Relaxed crystal structures

Y2Co3 (Cmce), relaxed in PBE:
{"group": "Cmce", "cell": {"a": 5.375, "b": 9.387, "c": 6.973}, "sites": [["Y", "8f", 0, 0.1632, 0.4024], ["Co", "4a", 0, 0, 0], ["Co", "8e", 0.25, 0.4143, 0.25]]}

Y2Co7 (R-3m), relaxed in PBE:
{"group": "R-3m", "cell": {"a": 4.971, "c": 36.077}, "sites": [["Y", "6c", 0, 0, 0.0515], ["Y", "6c", 0, 0, 0.1481], ["Co", "3b", 0, 0, 0.5], ["Co", "6c", 0, 0, 0.2786], ["Co", "6c", 0, 0, 0.3882], ["Co", "9e", 0.5, 0, 0], ["Co", "18h", 0.4998, 0.5002, 0.109]]}

Y3Co5 (Cmcm), relaxed in PBE:
{"group": "Cmcm", "cell": {"a": 15.08, "b": 6.973, "c": 5.121}, "sites": [["Y", "4c", 0, 0.6432, 0.25], ["Y", "8g", 0.1889, 0.8541, 0.25], ["Co", "4a", 0, 0, 0], ["Co", "8g", 0.0881, 0.2413, 0.25], ["Co", "8e", 0.1534, 0.5, 0]]}

Y3Co4 (Cmcm), relaxed in PBE:
{"group": "Cmcm", "cell": {"a": 4.03, "b": 10.175, "c": 12.579}, "sites": [["Y", "4c", 0, 0.9906, 0.25], ["Y", "8f", 0, 0.2791, 0.1048], ["Co", "4a", 0, 0, 0], ["Co", "8f", 0, 0.5677, 0.0874], ["Co", "4c", 0, 0.6827, 0.25]]}

Y2Co3 (Immm), relaxed in PBE:
{"group": "Immm", "cell": {"a": 4.138, "b": 4.933, "c": 8.658}, "sites": [["Y", "4j", 0.5, 0, 0.3065], ["Co", "2a", 0, 0, 0], ["Co", "4h", 0, 0.2434, 0.5]]}

Y4Co5 (C2/m), relaxed in PBE:
{"group": "C2/m", "cell": {"a": 10.181, "b": 4.067, "c": 8.64, "beta": 108.2}, "sites": [["Y", "4i", 0.1116, 0, 0.3797], ["Y", "4i", 0.7634, 0, 0.1599], ["Co", "2a", 0, 0, 0], ["Co", "4i", 0.4678, 0, 0.132], ["Co", "4i", 0.4168, 0, 0.3761]]}

YCo2 (Cmcm), relaxed in PBE:
{"group": "Cmcm", "cell": {"a": 3.913, "b": 9.846, "c": 5.142}, "sites": [["Y", "4c", 0, 0.2939, 0.25], ["Co", "4a", 0, 0, 0], ["Co", "4c", 0, 0.5627, 0.25]]}

Y3Co4 (Amm2), relaxed in PBE:
{"group": "Amm2", "cell": {"a": 12.764, "b": 4.027, "c": 10.094}, "sites": [["Y", "2a", 0, 0, 0.709], ["Y", "4c", 0.2038, 0, 0.2711], ["Y", "4c", 0.3466, 0, 0.9784], ["Y", "2b", 0.5, 0, 0.2648], ["Co", "4c", 0.0982, 0, -0.0097], ["Co", "2a", 0, 0, 0.4342], ["Co", "4c", 0.1833, 0, 0.5553], ["Co", "4c", 0.3417, 0, 0.6746], ["Co", "2b", 0.5, 0, 0.5673]]}

Y4Co5 (Amm2), relaxed in PBE:
{"group": "Amm2", "cell": {"a": 16.624, "b": 4.047, "c": 10.12}, "sites": [["Y", "2a", 0, 0, 0.709], ["Y", "4c", 0.1562, 0, 0.2707], ["Y", "4c", 0.2657, 0, 0.9776], ["Y", "4c", 0.3833, 0, 0.2654], ["Y", "2b", 0.5, 0, 0.9776], ["Co", "4c", 0.0749, 0, 0.99], ["Co", "2a", 0, 0, 0.4342], ["Co", "4c", 0.1399, 0, 0.5545], ["Co", "4c", 0.2603, 0, 0.6731], ["Co", "4c", 0.3811, 0, 0.5666], ["Co", "2b", 0.5, 0, 0.6785]]}
